Relaxed structures from a DFT study of these cases:
- the etch step (*Ge)2(*SiH)SiH + H2O2(g) → (*Ge)(*SiH)SiH(OH) + *Ge(OH) (H2O2 breaking the Si-Ge back bond; Ge in place of two of the site's Si neighbours) on Si(100)-(2×1), with one H on each dimer atom
- the etch step H2O2(g) → H2O (near the surface, with no covalent bond to it) + O (on a further Si and a further Si), with the surface's Si-Si parted (the first reaction of H2O2 near the Si-Ge back bond of (*Ge)2(*SiH)SiH; Ge in place of two of the site's Si neighbours) on Si(100)-(2×1), with one H on each dimer atom

They can include metastable forms and reference structures, such as a clean host or a free molecule. Learned potentials proposed many of the starting structures, and made any amorphous part.

A slab (Ge2H26O2Si54), relaxed in r2SCAN+rVV10 with the first 32 atoms held:
84
Lattice="10.8715 0 0 0 10.8715 0 0 0 27.5" pbc="T T F"
H 0.806 0.806 6.005
H 6.239 0.804 6
H 1.912 1.912 6.005
H 7.35 1.914 6
H 3.524 3.524 6.005
H 8.957 3.522 6
H 4.63 4.63 6.005
H 10.068 4.632 6
H 0.804 6.239 6
H 6.242 6.242 6.005
H 7.348 7.348 6.005
H 1.914 7.35 6
H 3.522 8.957 6
H 8.959 8.959 6.005
H 4.632 10.068 6
H 10.066 10.066 6.005
Si 0 0 6.928
Si 5.436 0 6.928
Si 2.718 2.718 6.928
Si 8.154 2.718 6.928
Si 0 5.436 6.928
Si 5.436 5.436 6.928
Si 2.718 8.154 6.928
Si 8.154 8.154 6.928
Si 4.077 1.359 8.287
Si 9.513 1.359 8.287
Si 1.359 4.077 8.287
Si 6.795 4.077 8.287
Si 4.077 6.795 8.287
Si 9.513 6.795 8.287
Si 1.359 9.513 8.287
Si 6.795 9.513 8.287
Si 8.129 0.024 9.644
Si 5.459 2.694 9.644
Si 10.85 2.743 9.644
Si 8.177 5.414 9.642
Si 2.696 5.456 9.645
Si 0.021 8.131 9.641
Si 5.412 8.176 9.644
Si 2.74 10.849 9.641
Si 1.363 1.362 10.917
Si 4.077 4.072 10.922
Si 6.794 6.792 10.919
Si 9.511 9.512 10.916
Si 6.796 1.359 11.087
Si 9.515 4.082 11.084
Si 1.355 6.794 11.079
Si 4.075 9.514 11.082
Si 10.868 0.006 12.226
Si 2.724 2.71 12.238
Si 5.444 5.425 12.231
Si 8.151 8.154 12.235
Si 8.161 2.721 12.484
Si 10.862 5.451 12.484
Si 2.7 8.165 12.471
Si 5.433 10.87 12.486
Si 9.591 1.284 13.722
Si 4.003 1.43 13.729
Si 6.721 4.146 13.724
Si 9.438 6.879 13.732
Si 6.874 9.442 13.724
Si 1.28 9.597 13.714
Ge 1.425 4.006 13.777
Ge 4.143 6.725 13.759
Si 2.216 0.492 14.949
Si 7.644 5.947 14.935
Si 10.354 8.684 14.927
Si 8.652 10.381 14.936
Si 0.494 2.168 14.983
Si 4.947 3.207 14.957
Si 3.25 4.904 15.021
Si 5.97 7.67 14.971
H 2.599 0.084 16.334
H 5.356 2.805 16.335
H 8.023 5.555 16.334
H 10.731 8.363 16.341
H 8.28 10.754 16.333
H 0.108 2.507 16.382
H 2.903 5.277 16.42
O 0.073 5.456 16.391
H 5.609 8.04 16.372
H 9.998 5.306 16.547
H 0.499 6.992 17.391
O 0.467 6.057 17.649

A slab (Ge2H26O2Si54), relaxed in r2SCAN+rVV10 with the first 32 atoms held:
84
Lattice="10.8715 0 0 0 10.8715 0 0 0 27.5" pbc="T T F"
H 0.806 0.806 6.005
H 6.239 0.804 6
H 1.912 1.912 6.005
H 7.35 1.914 6
H 3.524 3.524 6.005
H 8.957 3.522 6
H 4.63 4.63 6.005
H 10.068 4.632 6
H 0.804 6.239 6
H 6.242 6.242 6.005
H 7.348 7.348 6.005
H 1.914 7.35 6
H 3.522 8.957 6
H 8.959 8.959 6.005
H 4.632 10.068 6
H 10.066 10.066 6.005
Si 0 0 6.928
Si 5.436 0 6.928
Si 2.718 2.718 6.928
Si 8.154 2.718 6.928
Si 0 5.436 6.928
Si 5.436 5.436 6.928
Si 2.718 8.154 6.928
Si 8.154 8.154 6.928
Si 4.077 1.359 8.287
Si 9.513 1.359 8.287
Si 1.359 4.077 8.287
Si 6.795 4.077 8.287
Si 4.077 6.795 8.287
Si 9.513 6.795 8.287
Si 1.359 9.513 8.287
Si 6.795 9.513 8.287
Si 8.127 0.027 9.641
Si 5.456 2.694 9.639
Si 10.855 2.741 9.649
Si 2.7 5.455 9.643
Si 0.024 8.126 9.632
Si 5.414 8.17 9.646
Si 2.732 10.866 9.638
Si 8.175 5.412 9.657
Si 1.366 1.37 10.94
Si 4.053 4.046 10.921
Si 6.771 6.778 10.946
Si 9.515 9.508 10.895
Si 6.795 1.372 11.081
Si 9.53 4.082 11.094
Si 1.355 6.787 11.069
Si 4.087 9.54 11.058
Si 8.164 8.15 12.218
Si 10.86 10.866 12.219
Si 2.726 2.712 12.285
Si 5.435 5.343 12.256
Si 2.67 8.217 12.42
Si 5.431 0.019 12.482
Si 8.161 2.725 12.482
Si 0.024 5.44 12.501
Ge 4.268 6.903 13.627
Si 9.574 1.27 13.701
Si 9.46 6.884 13.709
Si 6.934 9.501 13.685
Si 1.278 9.607 13.72
Si 4.027 1.44 13.765
Ge 1.44 4.006 13.832
Si 6.738 4.13 13.771
Si 0.457 2.146 14.944
Si 7.693 5.949 14.936
Si 6.089 7.73 14.915
Si 10.374 8.667 14.937
Si 8.687 10.381 14.942
Si 2.204 0.505 14.952
Si 5.047 3.138 15.066
O 3.406 6.113 15.153
Si 3.009 4.249 15.67
H 3.833 6.54 15.909
H 2.622 2.835 16.133
H 2.559 0.077 16.337
H 0.052 2.5 16.335
H 5.625 2.511 16.295
H 8.057 5.602 16.341
H 5.554 8.051 16.279
H 10.756 8.277 16.327
H 8.278 10.753 16.327
O 2.644 4.874 17.172
H 2.345 5.784 17.221

A slab (Ge2H26O2Si54), relaxed in r2SCAN+rVV10 with the first 32 atoms held:
84
Lattice="10.8715 0 0 0 10.8715 0 0 0 27.5" pbc="T T F"
H 0.806 0.806 6.006
H 6.239 0.804 6
H 1.912 1.912 6.006
H 7.35 1.914 6
H 3.524 3.524 6.006
H 8.957 3.522 6
H 4.63 4.63 6.006
H 10.068 4.632 6
H 0.804 6.239 6
H 6.242 6.242 6.006
H 7.348 7.348 6.006
H 1.914 7.35 6
H 3.522 8.957 6
H 8.959 8.959 6.006
H 4.632 10.068 6
H 10.066 10.066 6.006
Si 0 0 6.928
Si 5.436 0 6.928
Si 2.718 2.718 6.928
Si 8.154 2.718 6.928
Si 0 5.436 6.928
Si 5.436 5.436 6.928
Si 2.718 8.154 6.928
Si 8.154 8.154 6.928
Si 4.077 1.359 8.287
Si 9.513 1.359 8.287
Si 1.359 4.077 8.287
Si 6.795 4.077 8.287
Si 4.077 6.795 8.287
Si 9.513 6.795 8.287
Si 1.359 9.513 8.287
Si 6.795 9.513 8.287
Si 8.127 0.026 9.642
Si 5.459 2.699 9.642
Si 10.856 2.739 9.644
Si 8.158 5.422 9.636
Si 2.699 5.454 9.644
Si 0.03 8.129 9.634
Si 5.412 8.172 9.649
Si 2.742 10.85 9.657
Si 1.376 1.382 10.944
Si 4.107 4.103 10.926
Si 6.783 6.789 10.937
Si 9.521 9.512 10.897
Si 6.783 1.358 11.083
Si 9.483 4.066 11.05
Si 1.369 6.799 11.075
Si 4.07 9.494 11.095
Si 8.159 8.164 12.217
Si 0.008 10.861 12.221
Si 2.802 2.722 12.257
Si 5.442 5.434 12.287
Si 10.802 5.478 12.414
Si 8.143 2.72 12.48
Si 2.721 8.126 12.509
Si 5.428 10.864 12.481
Ge 1.234 3.878 13.629
Si 9.538 1.225 13.69
Si 9.421 6.877 13.718
Si 6.887 9.452 13.7
Si 1.276 9.567 13.713
Si 4.02 1.417 13.766
Si 6.726 4.131 13.755
Ge 4.155 6.712 13.851
Si 2.207 0.464 14.944
Si 0.426 2.072 14.943
Si 6.017 7.699 14.948
Si 10.362 8.652 14.938
Si 8.649 10.34 14.937
Si 5.028 3.11 15.043
Si 7.656 5.948 14.952
O 2.053 4.81 15.075
Si 3.849 5.092 15.657
H 1.512 4.735 15.875
H 5.211 5.562 16.223
H 2.566 0.092 16.344
H 5.635 2.537 16.287
H 0.084 2.59 16.303
H 8.078 5.586 16.338
H 5.674 8.106 16.342
H 10.746 8.268 16.329
H 8.273 10.746 16.324
O 3.064 5.241 17.138
H 3.663 5.499 17.841

A slab (Ge2H26O2Si54), relaxed in r2SCAN+rVV10 with the first 32 atoms held:
84
Lattice="10.8715 0 0 0 10.8715 0 0 0 27.5" pbc="T T F"
H 0.806 0.806 6.005
H 6.239 0.804 6
H 1.912 1.912 6.005
H 7.35 1.914 6
H 3.524 3.524 6.005
H 8.957 3.522 6
H 4.63 4.63 6.005
H 10.068 4.632 6
H 0.804 6.239 6
H 6.242 6.242 6.005
H 7.348 7.348 6.005
H 1.914 7.35 6
H 3.522 8.957 6
H 8.959 8.959 6.005
H 4.632 10.068 6
H 10.066 10.066 6.005
Si 0 0 6.928
Si 5.436 0 6.928
Si 2.718 2.718 6.928
Si 8.154 2.718 6.928
Si 0 5.436 6.928
Si 5.436 5.436 6.928
Si 2.718 8.154 6.928
Si 8.154 8.154 6.928
Si 4.077 1.359 8.287
Si 9.513 1.359 8.287
Si 1.359 4.077 8.287
Si 6.795 4.077 8.287
Si 4.077 6.795 8.287
Si 9.513 6.795 8.287
Si 1.359 9.513 8.287
Si 6.795 9.513 8.287
Si 2.724 0.016 9.619
Si 8.127 0.024 9.64
Si 5.454 2.696 9.646
Si 2.7 5.448 9.644
Si 0.027 8.115 9.637
Si 5.424 8.161 9.636
Si 10.851 2.746 9.654
Si 8.176 5.413 9.672
Si 1.359 1.374 10.943
Si 4.051 4.048 10.935
Si 9.504 9.491 10.891
Si 6.752 6.762 10.965
Si 4.103 9.573 10.99
Si 6.8 1.372 11.082
Si 9.545 4.085 11.122
Si 1.368 6.779 11.081
Si 8.167 8.122 12.221
Si 10.84 10.866 12.201
Si 2.741 2.692 12.297
Si 5.365 5.385 12.3
Si 2.699 8.281 12.332
Si 8.142 2.738 12.492
Si 5.454 10.85 12.459
Si 0.064 5.421 12.561
Si 9.546 1.25 13.69
Si 4.029 1.361 13.738
Si 9.447 6.854 13.731
Ge 4.201 7.01 13.663
Si 6.924 9.448 13.693
Si 1.262 9.585 13.669
Si 6.695 4.142 13.77
Ge 1.491 3.93 13.922
H 2.141 6.491 14.688
Si 2.199 0.435 14.931
Si 10.373 8.654 14.926
Si 8.674 10.357 14.932
Si 0.434 2.068 14.951
Si 7.662 5.938 14.963
O 3.05 6.539 15.007
Si 6.052 7.715 14.976
Si 5.101 2.994 15.06
Si 3.065 3.947 15.841
H 5.748 2.344 16.241
H 5.601 8.101 16.343
H 10.788 8.287 16.312
H 8.28 10.735 16.32
H 2.563 10.869 16.31
H 0.04 2.399 16.351
H 8.042 5.569 16.357
H 2.584 2.706 16.523
H 3.137 5.912 16.781
O 3.02 5.004 17.092

A slab (Ge2H26O2Si54), relaxed in r2SCAN+rVV10 with the first 32 atoms held:
84
Lattice="10.8715 0 0 0 10.8715 0 0 0 27.5" pbc="T T F"
H 0.806 0.806 6.005
H 6.239 0.804 6
H 1.912 1.912 6.005
H 7.35 1.914 6
H 3.524 3.524 6.005
H 8.957 3.522 6
H 4.63 4.63 6.005
H 10.068 4.632 6
H 0.804 6.239 6
H 6.242 6.242 6.005
H 7.348 7.348 6.005
H 1.914 7.35 6
H 3.522 8.957 6
H 8.959 8.959 6.005
H 4.632 10.068 6
H 10.066 10.066 6.005
Si 0 0 6.928
Si 5.436 0 6.928
Si 2.718 2.718 6.928
Si 8.154 2.718 6.928
Si 0 5.436 6.928
Si 5.436 5.436 6.928
Si 2.718 8.154 6.928
Si 8.154 8.154 6.928
Si 4.077 1.359 8.287
Si 9.513 1.359 8.287
Si 1.359 4.077 8.287
Si 6.795 4.077 8.287
Si 4.077 6.795 8.287
Si 9.513 6.795 8.287
Si 1.359 9.513 8.287
Si 6.795 9.513 8.287
Si 8.128 0.026 9.642
Si 5.455 2.694 9.642
Si 10.853 2.742 9.649
Si 2.699 5.455 9.644
Si 0.025 8.124 9.634
Si 5.414 8.17 9.644
Si 2.732 10.868 9.635
Si 8.175 5.412 9.656
Si 1.365 1.371 10.937
Si 4.051 4.047 10.926
Si 6.772 6.778 10.943
Si 9.514 9.505 10.897
Si 4.088 9.543 11.05
Si 6.796 1.37 11.083
Si 9.531 4.084 11.095
Si 1.355 6.784 11.075
Si 8.165 8.146 12.221
Si 10.861 10.866 12.216
Si 2.72 2.712 12.287
Si 5.432 5.352 12.256
Si 2.677 8.224 12.413
Si 5.434 0.011 12.48
Si 8.162 2.726 12.481
Si 0.028 5.432 12.509
Ge 4.276 6.92 13.628
Si 9.574 1.267 13.7
Si 9.459 6.878 13.712
Si 6.929 9.487 13.69
Si 1.277 9.605 13.717
Si 4.023 1.428 13.755
Si 6.737 4.134 13.766
Ge 1.442 3.998 13.851
Si 0.455 2.136 14.948
Si 7.69 5.947 14.943
Si 6.083 7.727 14.943
Si 10.374 8.664 14.937
Si 8.686 10.376 14.937
Si 2.206 0.497 14.952
Si 5.044 3.126 15.043
O 3.343 6.101 15.073
Si 3.062 4.306 15.658
H 3.415 6.643 15.873
H 2.592 2.944 16.225
H 2.567 0.075 16.338
H 0.047 2.479 16.342
H 5.617 2.521 16.287
H 8.062 5.587 16.343
H 5.564 8.069 16.303
H 10.758 8.28 16.328
H 8.28 10.752 16.323
O 2.915 5.093 17.137
H 2.657 4.495 17.841
